Computed properties of CaFe2Si2N (I4/mmm)

CaFe2Si2N was derived from CaCo2Si2N (I4/mmm; itself a constructed crystal) by replacing Co by Fe.

How was it computed?
r2SCAN: meta-GGA DFT (our DFT code), gave the structure
HSE06: hybrid DFT (our DFT code), relaxed for itself
PBEsol: plane-wave DFT (our DFT code), relaxed for itself

Computing times, on virtual CPUs of a shared AMD EPYC server
Method | k-points | One run
r2SCAN (our DFT code) | 10×10×10 | 75 s on 1 CPU
PBEsol (our DFT code) | 10×10×10 | 50 s on 1 CPU
MS-PBEl (VASP) | 10×10×10 | not given
MS2 (VASP) | 10×10×10 | not given
HSE06 (our DFT code) | 8×8×8 | 34 s on 8 CPUs
PBEsol+DMFT (w2dynamics) | 12×12×12 | not given
One run is the wall time to compute the 6-atom cell from scratch, at fixed geometry with those k-points, plus any analysis of its bands, orbitals and charges, which differs between methods. DMFT's k-points and times are for primitive cells, which can have fewer atoms, and one run covers its bands and all the iterations of its loop.

r2SCAN tends to overstate a metal's moments. HSE06 tends to make a metal's bands too wide and its moments too large, so a GGA is often nearer to measurement. The density of states is a broadened average over interpolated bands, and can be 20% or more from the value at the Fermi level itself. Bulk CaFe2Si2N was computed with parallel spins. At its relaxed geometry under PBEsol, one antiparallel start ends within 15 meV per magnetic atom, so the true order is left open. That test may not hold for r2SCAN, which finds much larger moments.

Where are the atoms?
{"space_group": "I4/mmm (No. 139)", "abc_angstrom": [3.647, 3.647, 12.552], "angles": [90, 90, 90], "sites": [["N", "2b", 0, 0, 0.5], ["Si", "4e", 0, 0, 0.3623], ["Ca", "2a", 0, 0, 0], ["Fe", "4d", 0, 0.5, 0.25]]}

What is known of its stability?
At 0 K, r2SCAN finds no imaginary vibration at the zone centre, though the machine-learned potential MACE-MPA-0 finds almost no stiffness against one strain.

What does the calculation predict?
Property | Method and value
Formation energy (eV/atom) | r2SCAN gives −0.605, HSE06 gives −0.450, PBEsol gives −0.686
Spin moment per atom (μB) | r2SCAN gives 0.55, HSE06 gives 0.68, PBEsol gives 0.45
Volume per atom (Å³) | r2SCAN gives 13.91, HSE06 gives 14.24, PBEsol gives 13.60
Bulk modulus (GPa) | HSE06 gives 109
Density of states at E_F (states/eV per atom) | r2SCAN gives 0.29, HSE06 gives 0.27, PBEsol gives 0.42

It has no band gap in r2SCAN, and the states at the Fermi level are mainly Fe d and Si p. It has none in HSE06 either. Dynamical mean-field theory (PBEsol+DMFT in w2dynamics; U = 7.2 eV and J = 0.82 eV on Fe d; a static U of 6 eV on N p) describes the paramagnet at 600 K. Such results depend on U and J, and some true Mott insulators stay metals. The paramagnet is a metal whose quasiparticles are damped, so its mass enhancement is rough. It has a mass enhancement of 2.6 and unscreened d moments of up to 1.0 μB.